Relaxed structures: Fd-3m ZnGa2O4(100) on Fd-3m ZnCr2O4(100)

1 cell of ZnGa2O4(100) on 1 of ZnCr2O4(100), with [01-1] along [011]; the film is strained by +0.2% and −0.9% in the plane and +0.5% along its normal. The learned potential PET-MAD placed the film on the substrate, for up to three pairs of terminations. DFT then relaxed up to 6 Å on each side of the interface, with the rest of the substrate held and the rest of the film rigid, and the same atoms of each slab alone.

The interface (18 Cr, 18 Ga, 72 O and 18 Zn atoms), relaxed in r2SCAN+rVV10:
126
Lattice="5.8641 0 0 -0.0701 5.8637 0 0 0 51.2" pbc="T T F"
O 5.64 0.025 6.554
O 0.963 3.127 6.65
Cr 0.5 1.507 6.958
Zn 0.007 4.417 7.649
O 1.57 1.398 8.712
O 4.154 1.536 8.731
Cr 2.834 2.919 8.883
O 4.186 4.396 8.871
Cr 2.992 0.053 8.955
O 1.605 4.446 8.972
Zn 5.77 1.459 9.886
O 2.878 3.068 10.853
Cr 1.419 4.415 10.943
Cr 4.354 4.374 10.921
O 2.906 5.735 10.887
O 5.822 3.061 11.022
O -0.068 5.73 11.026
Zn 2.916 1.482 12
O 1.291 4.415 12.92
O 4.468 4.38 12.92
Cr 0 0 13.02
Cr -0.035 2.932 13.02
O 4.503 1.449 13.119
O 1.326 1.483 13.119
Zn 2.88 4.398 14.062
O 5.845 0.122 15.006
O -0.016 2.809 15.006
Cr 1.448 1.466 15.105
Cr 4.381 1.466 15.105
O 2.913 0.122 15.204
O 2.916 2.809 15.204
Zn -0.052 4.398 16.148
O 1.571 1.449 17.091
O 4.258 1.483 17.091
Cr 2.932 0 17.191
Cr 2.897 2.932 17.191
O 1.536 4.38 17.29
O 4.223 4.415 17.29
Zn -0.018 1.466 18.234
O 2.878 3.054 19.177
O 2.881 5.741 19.177
Cr 1.413 4.398 19.276
Cr 4.346 4.398 19.276
O 5.81 3.054 19.376
O -0.051 5.741 19.376
Zn 2.914 1.466 20.321
O 1.29 4.421 21.256
O 4.471 4.376 21.256
Cr 0.001 0 21.359
Cr -0.033 2.933 21.358
O 4.508 1.446 21.455
O 1.323 1.488 21.458
Zn 2.88 4.405 22.4
O 5.843 0.127 23.338
O -0.009 2.81 23.339
Cr 1.451 1.464 23.441
Cr 4.386 1.476 23.431
O 2.916 0.127 23.542
O 2.918 2.809 23.534
Zn 5.808 4.401 24.486
O 1.572 1.445 25.424
O 4.242 1.477 25.416
Cr 2.886 2.927 25.512
Ga 2.862 5.86 25.522
O 1.542 4.389 25.619
O 4.214 4.412 25.621
Zn 5.839 1.467 26.562
O 2.885 3.067 27.502
O 2.871 5.732 27.503
Ga 1.412 4.398 27.604
Ga 4.344 4.397 27.603
O 5.817 3.064 27.699
O -0.061 5.732 27.698
Zn 2.913 1.468 28.642
O 1.28 4.408 29.584
O 4.476 4.391 29.584
Ga 5.863 0.002 29.683
Ga 5.827 2.934 29.685
O 1.314 1.477 29.78
O 4.512 1.459 29.78
Zn 2.878 4.399 30.727
O 5.858 0.134 31.665
O -0.032 2.803 31.666
Ga 1.448 1.467 31.764
Ga 4.38 1.467 31.764
O 2.925 0.133 31.864
O 2.9 2.802 31.864
Zn 5.81 4.4 32.81
O 1.58 1.455 33.756
O 4.248 1.48 33.757
Ga 2.931 0.002 33.855
Ga 2.895 2.934 33.856
O 1.545 4.388 33.953
O 4.213 4.412 33.954
Zn -0.018 1.467 34.9
O 2.891 3.066 35.846
O 2.865 5.734 35.847
Ga 1.413 4.399 35.946
Ga 4.345 4.399 35.945
O 5.823 3.065 36.045
O -0.067 5.734 36.045
Zn 2.913 1.468 36.991
O 1.281 4.412 37.938
O 4.477 4.387 37.937
Ga 5.862 0.002 38.037
Ga 5.828 2.934 38.036
O 1.316 1.48 38.135
O 4.512 1.456 38.134
Zn 2.879 4.321 39.071
O 0.005 0.144 40.031
O -0.024 2.797 40.028
O 2.89 0.126 40.117
Ga 1.447 1.495 40.119
Ga 4.367 1.48 40.119
O 2.897 2.772 40.272
Zn 0.063 4.387 41.158
Ga 2.833 5.731 41.996
O 4.21 1.355 42.084
O 1.58 1.367 42.213
O 4.266 4.448 42.237
O 1.632 4.335 42.316
Ga 2.896 2.864 42.442
Zn 5.807 0.952 43.168
O 3.507 2.923 44.249
Ga 4.529 4.333 44.174
O 5.408 5.739 44.644

The slab of Fd-3m ZnCr2O4(100) alone (18 Cr, 36 O and 9 Zn atoms), relaxed in r2SCAN+rVV10:
63
Lattice="5.8641 0 0 -0.0701 5.8637 0 0 0 33.6" pbc="T T F"
O 5.64 0.025 7.14
O 0.963 3.127 7.236
Cr 0.5 1.507 7.544
Zn 0.007 4.417 8.235
O 1.57 1.398 9.299
O 4.154 1.536 9.318
Cr 2.992 0.053 9.541
Cr 2.834 2.919 9.469
O 4.186 4.396 9.457
O 1.605 4.446 9.558
Zn 5.77 1.459 10.472
O 2.878 3.068 11.439
Cr 1.419 4.415 11.529
Cr 4.354 4.374 11.507
O 2.906 5.735 11.474
O 5.822 3.061 11.608
O -0.068 5.73 11.612
Zn 2.916 1.482 12.586
O 1.291 4.415 13.506
O 4.468 4.38 13.506
Cr 0 0 13.606
Cr -0.035 2.932 13.606
O 4.503 1.449 13.705
O 1.326 1.483 13.705
Zn 2.88 4.398 14.649
O 5.845 0.122 15.592
O -0.016 2.809 15.592
Cr 1.448 1.466 15.691
Cr 4.381 1.466 15.691
O 2.913 0.122 15.791
O 2.916 2.809 15.791
Zn -0.052 4.398 16.734
O 1.571 1.449 17.678
O 4.258 1.483 17.678
Cr 2.932 0 17.777
Cr 2.897 2.932 17.777
O 1.536 4.38 17.876
O 4.223 4.415 17.876
Zn -0.018 1.466 18.82
O 2.878 3.054 19.763
O 2.881 5.741 19.763
Cr 1.413 4.398 19.863
Cr 4.346 4.398 19.863
O 5.81 3.054 19.962
O -0.051 5.741 19.962
Zn 2.965 1.468 20.911
O 1.289 4.418 21.837
O 4.488 4.382 21.832
Cr -0.035 2.924 21.944
O 1.337 1.482 22.029
Cr -0.069 5.862 21.956
O 4.529 1.434 22.059
Zn 2.906 4.509 22.947
Cr 1.511 1.447 23.937
O 0.016 2.797 23.892
O 0.025 0.117 23.987
O 2.904 2.856 24.037
O 2.904 0.175 24.093
Cr 4.365 1.474 24.131
Zn 0.402 4.388 24.96
Cr 3.115 3.286 25.899
O 4.202 1.899 25.967
O 1.527 3.891 26.329

The strained slab of Fd-3m ZnGa2O4(100) alone (18 Ga, 36 O and 9 Zn atoms), relaxed in r2SCAN+rVV10:
63
Lattice="5.8641 0 0 -0.0701 5.8637 0 0 0 33.6" pbc="T T F"
O 1.647 1.129 7.067
O 4.333 4.992 7.439
Ga 3.017 0.185 7.515
Zn 0.555 1.446 8.534
Ga 4.422 4.398 9.244
O 2.937 3.163 9.391
O 0.055 3.068 9.484
O 2.835 5.797 9.451
O 0.059 5.705 9.607
Ga 1.551 4.382 9.708
Zn 2.93 1.588 10.537
O 4.512 4.386 11.423
Ga 5.804 2.939 11.579
O 1.29 4.387 11.581
Ga 5.781 5.86 11.571
O 1.306 1.493 11.667
O 4.518 1.464 11.666
Zn 2.959 4.401 12.623
O 5.86 0.135 13.56
O -0.03 2.804 13.561
Ga 1.45 1.469 13.659
Ga 4.382 1.469 13.66
O 2.927 0.135 13.759
O 2.902 2.803 13.759
Zn -0.052 4.402 14.705
O 1.582 1.456 15.651
O 4.25 1.481 15.652
Ga 2.933 0.004 15.75
Ga 2.897 2.935 15.751
O 1.547 4.389 15.848
O 4.215 4.413 15.849
Zn -0.016 1.468 16.796
O 2.893 3.067 17.741
O 2.867 5.736 17.742
Ga 1.415 4.401 17.841
Ga 4.347 4.401 17.84
O 5.824 3.066 17.94
O -0.065 5.735 17.94
Zn 2.915 1.47 18.886
O 1.283 4.413 19.833
O 4.479 4.388 19.832
Ga 0 0.003 19.932
Ga -0.034 2.936 19.931
O 1.318 1.481 20.03
O 4.514 1.457 20.029
Zn 2.881 4.322 20.966
O 0.007 0.145 21.926
O -0.022 2.798 21.924
O 2.892 0.128 22.012
Ga 1.449 1.496 22.015
Ga 4.369 1.481 22.015
O 2.899 2.773 22.167
Zn 0.065 4.388 23.054
Ga 2.835 5.732 23.891
O 4.212 1.357 23.98
O 1.582 1.368 24.108
O 4.268 4.449 24.132
O 1.634 4.336 24.211
Ga 2.898 2.866 24.337
Zn 5.809 0.954 25.063
O 3.509 2.924 26.145
Ga 4.531 4.335 26.07
O 5.41 5.741 26.539

The interface (18 Cr, 18 Ga, 72 O and 18 Zn atoms), relaxed in r2SCAN+rVV10:
126
Lattice="5.8641 0 0 -0.0701 5.8637 0 0 0 51.2" pbc="T T F"
O 5.64 0.025 6.639
O 0.963 3.127 6.734
Cr 0.5 1.507 7.043
Zn 0.007 4.417 7.734
O 1.57 1.398 8.797
O 4.154 1.536 8.816
Cr 2.992 0.053 9.039
Cr 2.834 2.919 8.967
O 4.186 4.396 8.955
O 1.605 4.446 9.057
Zn 5.77 1.459 9.971
O 2.878 3.068 10.937
Cr 1.419 4.415 11.027
Cr 4.354 4.374 11.005
O 2.906 5.735 10.972
O 5.822 3.061 11.107
O -0.068 5.73 11.111
Zn 2.916 1.482 12.084
O 1.291 4.415 13.005
O 4.468 4.38 13.005
Cr 0 0 13.104
Cr -0.035 2.932 13.104
O 4.503 1.449 13.203
O 1.326 1.483 13.203
Zn 2.88 4.398 14.147
O 5.845 0.122 15.09
O -0.016 2.809 15.09
Cr 1.448 1.466 15.19
Cr 4.381 1.466 15.19
O 2.913 0.122 15.289
O 2.916 2.809 15.289
Zn -0.052 4.398 16.232
O 1.571 1.449 17.176
O 4.258 1.483 17.176
Cr 2.932 0 17.275
Cr 2.897 2.932 17.275
O 1.536 4.38 17.375
O 4.223 4.415 17.375
Zn -0.018 1.466 18.318
O 2.878 3.054 19.262
O 2.881 5.741 19.262
Cr 1.413 4.398 19.361
Cr 4.346 4.398 19.361
O 5.81 3.054 19.46
O -0.051 5.741 19.46
Zn 2.915 1.466 20.404
O 1.29 4.421 21.341
O 4.473 4.376 21.341
Cr 0.002 0 21.443
Cr -0.032 2.933 21.442
O 4.508 1.447 21.539
O 1.324 1.488 21.543
Zn 2.881 4.405 22.484
O 5.844 0.128 23.422
O -0.008 2.81 23.423
Cr 1.453 1.464 23.525
Cr 4.388 1.477 23.515
O 2.917 0.127 23.627
O 2.92 2.809 23.618
Zn 5.809 4.401 24.57
O 1.574 1.446 25.509
O 4.243 1.478 25.5
Cr 2.886 2.928 25.596
Ga 2.864 5.861 25.606
O 1.544 4.389 25.704
O 4.215 4.413 25.706
Zn 5.84 1.468 26.646
O 2.886 3.068 27.588
O 2.872 5.733 27.588
Ga 1.413 4.399 27.689
Ga 4.345 4.398 27.687
O 5.818 3.065 27.784
O -0.061 5.734 27.784
Zn 2.913 1.469 28.726
O 1.28 4.409 29.669
O 4.477 4.392 29.669
Ga 5.863 0.003 29.768
Ga 5.827 2.935 29.769
O 1.315 1.478 29.865
O 4.512 1.46 29.865
Zn 2.879 4.4 30.811
O 5.858 0.135 31.75
Ga 1.448 1.468 31.849
Ga 4.38 1.468 31.849
O -0.031 2.803 31.75
O 2.926 0.134 31.949
O 2.901 2.803 31.949
Zn 5.811 4.401 32.895
O 1.581 1.456 33.841
O 4.249 1.481 33.842
Ga 2.932 0.003 33.94
Ga 2.896 2.935 33.941
O 1.546 4.389 34.038
O 4.214 4.412 34.039
Zn -0.017 1.468 34.985
O 2.891 3.067 35.931
O 2.866 5.735 35.932
Ga 1.413 4.4 36.03
Ga 4.345 4.4 36.03
O 5.823 3.066 36.13
O -0.066 5.735 36.13
Zn 2.914 1.469 37.076
O 1.282 4.412 38.023
O 4.478 4.388 38.022
Ga 5.863 0.003 38.122
Ga -0.035 2.935 38.121
O 1.317 1.481 38.22
O 4.513 1.457 38.219
Zn 2.877 4.388 39.132
O 5.857 0.136 40.118
O -0.029 2.803 40.12
Ga 1.439 1.489 40.219
Ga 4.376 1.452 40.2
O 2.892 0.131 40.252
O 2.917 2.8 40.279
Zn 0.014 4.406 41.255
O 4.186 1.427 42.176
Ga 2.949 2.951 42.243
Ga 2.801 5.815 42.188
O 1.608 1.471 42.259
O 1.636 4.332 42.397
O 4.22 4.462 42.441
Zn 5.794 1.453 43.492
Ga 5.323 4.36 44.187
O 4.882 2.741 44.524
O 0.205 5.839 44.56

The strained slab of Fd-3m ZnGa2O4(100) alone (18 Ga, 36 O and 9 Zn atoms), relaxed in r2SCAN+rVV10:
63
Lattice="5.8641 0 0 -0.0701 5.8637 0 0 0 33.6" pbc="T T F"
O 4.341 1.763 7.241
O 1.272 0.501 7.293
Ga 2.881 0.982 7.62
Zn 5.831 1.416 8.294
O 2.823 3.158 9.4
O 2.93 5.744 9.362
O -0.034 3.091 9.541
Ga 1.43 4.462 9.546
Ga 4.294 4.338 9.608
O 5.752 5.676 9.622
Zn 2.919 1.54 10.535
O 1.276 4.423 11.515
O 4.475 4.361 11.544
Ga 5.846 0 11.588
Ga -0.013 2.924 11.57
O 1.319 1.474 11.676
O 4.512 1.465 11.681
Zn 2.865 4.399 12.654
O 5.859 0.136 13.573
O -0.03 2.804 13.574
Ga 1.449 1.469 13.672
Ga 4.381 1.469 13.673
O 2.927 0.135 13.772
O 2.902 2.804 13.773
Zn -0.052 4.402 14.718
O 1.582 1.456 15.665
O 4.25 1.481 15.666
Ga 2.933 0.004 15.764
Ga 2.897 2.936 15.764
O 1.547 4.389 15.862
O 4.215 4.413 15.863
Zn -0.016 1.469 16.809
O 2.892 3.067 17.755
O 2.867 5.736 17.755
Ga 1.414 4.401 17.854
Ga 4.346 4.401 17.854
O 5.824 3.067 17.954
O -0.065 5.735 17.954
Zn 2.915 1.47 18.899
O 1.283 4.413 19.847
O 4.479 4.388 19.846
Ga 0 0.004 19.946
Ga -0.034 2.936 19.945
O 1.318 1.481 20.044
O 4.514 1.458 20.043
Zn 2.879 4.389 20.956
O 5.859 0.137 21.941
O -0.028 2.804 21.944
Ga 1.44 1.49 22.043
Ga 4.377 1.453 22.024
O 2.893 0.132 22.075
O 2.919 2.8 22.102
Zn 0.015 4.407 23.079
O 4.187 1.428 24
Ga 2.802 5.816 24.011
O 1.609 1.471 24.083
Ga 2.951 2.952 24.067
O 1.638 4.333 24.221
O 4.221 4.463 24.265
Zn 5.795 1.454 25.316
Ga 5.324 4.361 26.011
O 4.883 2.742 26.347
O 0.206 5.84 26.384

The interface (18 Cr, 18 Ga, 72 O and 18 Zn atoms), relaxed in r2SCAN+rVV10:
126
Lattice="5.8641 0 0 -0.0701 5.8637 0 0 0 51.2" pbc="T T F"
O 0.386 0.128 6.565
Cr 1.266 1.533 7.035
O 2.293 2.94 6.961
Zn -0.014 4.917 8.041
Cr 2.898 3.001 8.77
O 4.161 1.53 8.895
O 1.526 1.418 8.973
O 4.214 4.498 8.998
O 1.581 4.51 9.125
Cr 2.959 0.134 9.211
Zn 5.731 1.479 10.052
O 2.897 3.095 10.935
Cr 1.427 4.387 11.092
Cr 4.345 4.372 11.093
O 2.903 5.741 11.09
O 5.818 3.069 11.184
O 5.789 5.723 11.182
Zn 2.915 1.546 12.133
O 1.291 4.415 13.075
O 4.468 4.38 13.075
Cr 0 0 13.174
Cr -0.035 2.932 13.174
O 4.503 1.449 13.274
O 1.326 1.483 13.274
Zn 2.88 4.398 14.217
O 5.845 0.122 15.161
O -0.016 2.809 15.161
Cr 1.448 1.466 15.26
Cr 4.381 1.466 15.26
O 2.913 0.122 15.359
O 2.916 2.809 15.359
Zn -0.052 4.398 16.303
O 1.571 1.449 17.246
O 4.258 1.483 17.246
Cr 2.932 0 17.346
Cr 2.897 2.932 17.346
O 1.536 4.38 17.445
O 4.223 4.415 17.445
Zn -0.018 1.466 18.389
O 2.878 3.054 19.332
O 2.881 5.741 19.332
Cr 1.413 4.398 19.431
Cr 4.346 4.398 19.431
O 5.81 3.054 19.531
O -0.051 5.741 19.531
Zn 2.915 1.466 20.483
O 1.286 4.42 21.416
O 4.479 4.381 21.417
Cr 0 0.017 21.504
Cr -0.027 2.92 21.504
O 1.338 1.485 21.638
O 4.499 1.454 21.63
Zn 2.882 4.41 22.554
O 5.849 0.17 23.465
O -0.009 2.776 23.466
Cr 1.459 1.472 23.644
Cr 4.381 1.476 23.628
O 2.921 0.134 23.702
O 2.92 2.811 23.689
Zn 5.802 4.406 24.418
O 1.593 1.447 25.678
O 4.216 1.478 25.666
Cr 2.883 2.954 25.66
O 1.503 4.388 25.671
O 4.245 4.408 25.675
Ga 2.86 5.776 25.672
Zn 5.806 4.398 26.934
O 2.92 0.143 27.65
O 2.903 2.787 27.648
Ga 1.449 1.465 27.709
Ga 4.373 1.468 27.704
O 5.849 0.174 27.875
O -0.028 2.759 27.876
Zn 2.876 4.396 28.794
O 1.32 1.476 29.738
O 4.502 1.46 29.737
Ga 5.859 0.021 29.852
Ga 5.827 2.915 29.852
O 1.272 4.409 29.928
O 4.48 4.391 29.928
Zn 2.912 1.468 30.872
O 5.822 3.064 31.822
O -0.068 5.733 31.822
Ga 1.41 4.4 31.921
Ga 4.342 4.4 31.92
O 2.889 3.065 32.021
O 2.864 5.734 32.02
Zn 5.844 1.467 32.966
O 1.542 4.387 33.914
O 4.21 4.412 33.913
Ga 2.928 0.001 34.012
Ga 2.894 2.933 34.013
O 1.576 1.455 34.111
O 4.245 1.479 34.11
Zn 5.807 4.4 35.057
O 2.925 0.133 36.003
O 2.899 2.801 36.003
Ga 1.445 1.468 36.102
Ga 4.377 1.468 36.102
O 5.857 0.133 36.202
O -0.033 2.802 36.202
Zn 2.876 4.399 37.148
O 1.313 1.48 38.094
O 4.509 1.455 38.095
Ga 5.862 0.001 38.194
Ga 5.825 2.933 38.193
O 1.278 4.411 38.291
O 4.473 4.387 38.292
Zn 2.913 1.48 39.204
O 5.819 3.064 40.192
O -0.067 5.732 40.189
Ga 1.414 4.416 40.272
Ga 4.352 4.379 40.291
O 2.898 5.736 40.324
O 2.873 3.068 40.35
Zn 5.776 1.462 41.327
O 1.605 4.441 42.248
Ga 2.989 0.053 42.259
Ga 2.841 2.917 42.315
O 4.182 4.397 42.331
O 1.57 1.406 42.513
O 4.154 1.535 42.469
Zn -0.004 4.415 43.564
Ga 0.467 1.508 44.259
O 5.585 0.029 44.632
O 0.908 3.127 44.596
